Relaxed structures from a DFT study of the Σ37 (610)[001] symmetric tilt grain boundary in fcc Ag

They can include metastable forms and reference structures, such as a clean host or a free molecule. Learned potentials proposed many of the starting structures, and made any amorphous part.

The cleaved cell (Ag78), relaxed in r2SCAN:
78
Lattice="4.1051 0 0 2.0525 12.485 0 0 0 39.845" pbc="T T F"
Ag 5.134 6.514 6.976
Ag 3.082 8.471 7.259
Ag 5.134 10.462 7.565
Ag 3.082 12.474 7.875
Ag 3.082 2.009 8.194
Ag 1.029 4.032 8.479
Ag 3.082 6.026 8.824
Ag 5.134 8.117 9.246
Ag 3.082 10.141 9.559
Ag 5.134 12.154 9.862
Ag 1.029 1.699 10.166
Ag 3.082 3.718 10.505
Ag 1.029 5.743 10.868
Ag 3.082 7.765 11.241
Ag 5.134 9.796 11.583
Ag 3.082 11.822 11.891
Ag 3.082 1.348 12.193
Ag 1.029 3.36 12.528
Ag 3.082 5.384 12.88
Ag 5.134 7.437 13.251
Ag 3.082 9.488 13.61
Ag 5.134 11.503 13.925
Ag 1.029 1.005 14.228
Ag 3.082 2.991 14.548
Ag 1.029 5.021 14.873
Ag 3.082 7.103 15.218
Ag 5.134 9.195 15.611
Ag 3.082 11.225 15.997
Ag 3.082 0.655 16.318
Ag 1.029 2.587 16.583
Ag 3.082 4.645 16.842
Ag 5.134 6.758 17.135
Ag 3.082 8.921 17.552
Ag 5.134 10.942 18.142
Ag 1.029 0.272 18.574
Ag 3.082 2.232 18.685
Ag 1.029 4.283 18.775
Ag 3.082 6.5 19.015
Ag 5.134 8.555 19.399
Ag 3.082 10.355 20.536
Ag 1.029 2.078 20.765
Ag 3.082 4.151 20.77
Ag 1.029 6.17 20.772
Ag 5.134 12.416 20.773
Ag 5.134 8.622 22.072
Ag 3.082 6.505 22.517
Ag 3.082 2.216 22.843
Ag 1.029 4.273 22.763
Ag 1.029 0.249 22.95
Ag 5.134 10.939 23.441
Ag 3.082 8.922 23.952
Ag 5.134 6.77 24.362
Ag 3.082 4.631 24.686
Ag 1.029 2.574 24.952
Ag 3.082 0.661 25.213
Ag 3.082 11.227 25.524
Ag 5.134 9.191 25.896
Ag 3.082 7.09 26.277
Ag 1.029 5.003 26.635
Ag 3.082 2.962 26.991
Ag 1.029 0.98 27.318
Ag 5.134 11.491 27.609
Ag 3.082 9.482 27.898
Ag 5.134 7.424 28.237
Ag 3.082 5.358 28.62
Ag 1.029 3.334 29.012
Ag 3.082 1.324 29.364
Ag 3.082 11.806 29.667
Ag 5.134 9.784 29.935
Ag 3.082 7.764 30.239
Ag 1.029 5.734 30.585
Ag 3.082 3.628 31.045
Ag 1.029 1.631 31.402
Ag 5.134 12.096 31.652
Ag 3.082 10.079 31.933
Ag 5.134 8.081 32.238
Ag 3.082 6.101 32.562
Ag 1.029 4.14 32.869
